Relaxed structures from a DFT study of the aqueous cleavage of the Si-N bond of Si(CH3)3-NHSiH3 (a cluster model of SiCN) by F⁻; 3 further explicit waters

They can include metastable forms and fragments. Learned potentials proposed many of the starting structures.

The reactants' complex (3 C, 1 F, 19 H, 1 N, 3 O and 2 Si atoms, charge -1, singlet), relaxed in B3LYP-D4 in a continuum of water:
29
pbc="F F F"
C 2.567 -0.639 0.956
Si 0.715 -0.413 1.052
C 0.172 -0.371 2.843
C -0.188 -1.783 0.159
N 0.325 1.102 0.254
Si 1.128 2.622 0.428
F -2.088 0.327 -2.93
O -2.624 1.111 -0.521
O -2.44 -2.231 -2.724
O 0.515 0.583 -2.646
H 2.859 -1.593 1.426
H 3.103 0.168 1.483
H 2.915 -0.652 -0.09
H 0.412 -1.319 3.354
H 0.674 0.445 3.389
H -0.916 -0.21 2.919
H -0.014 -2.75 0.658
H -1.275 -1.594 0.158
H 0.145 -1.869 -0.887
H -0.686 1.199 0.071
H 2.533 2.514 -0.039
H 0.417 3.633 -0.394
H 1.178 3.128 1.83
H -2.441 0.798 -1.454
H -2.899 0.315 -0.043
H -1.895 -2.489 -1.967
H -2.3 -1.244 -2.805
H 0.571 0.727 -1.677
H -0.461 0.485 -2.802

The products' complex (3 C, 1 F, 19 H, 1 N, 3 O and 2 Si atoms, charge -1, singlet), relaxed in B3LYP-D4 in a continuum of water:
29
pbc="F F F"
C -1.11 -1.999 2.869
Si -0.123 -0.922 1.723
C 0.653 0.528 2.58
C 1.083 -1.883 0.692
N -0.42 -0.525 -2.332
Si -1.294 0.197 -3.644
F -1.225 -0.279 0.654
O 1.326 2.999 -0.417
O -1.211 2.541 -0.174
O 2.048 0.984 -1.937
H -1.619 -2.806 2.317
H -0.441 -2.464 3.613
H -1.869 -1.413 3.412
H 1.393 0.175 3.317
H -0.102 1.127 3.113
H 1.172 1.18 1.859
H 1.828 -2.368 1.346
H 1.619 -1.225 -0.009
H 0.573 -2.671 0.114
H 1.776 1.754 -1.332
H -0.497 -0.001 -4.879
H -1.445 1.644 -3.362
H -2.654 -0.364 -3.882
H -0.202 2.714 -0.252
H 1.733 2.924 0.457
H -0.82 -0.432 -1.396
H -1.281 1.609 0.083
H 1.223 0.465 -2.073
H -0.117 -1.492 -2.46

A reactant or product on its own (3 C, 13 H, 1 N and 2 Si atoms, singlet), relaxed in B3LYP-D4 in a continuum of water:
19
pbc="F F F"
C 1.22 1.126 -1.463
Si 0.318 -0.114 -0.391
C 1.239 -1.742 -0.429
C -1.441 -0.344 -0.982
N 0.229 0.483 1.251
Si -1.137 0.736 2.265
H 2.236 1.312 -1.075
H 1.318 0.758 -2.498
H 0.686 2.09 -1.49
H 1.328 -2.123 -1.461
H 2.259 -1.625 -0.025
H 0.721 -2.505 0.175
H -1.993 -1.062 -0.353
H -1.44 -0.737 -2.013
H -1.998 0.608 -0.987
H 1.128 0.674 1.697
H -2.109 1.698 1.678
H -1.903 -0.513 2.536
H -0.661 1.278 3.564
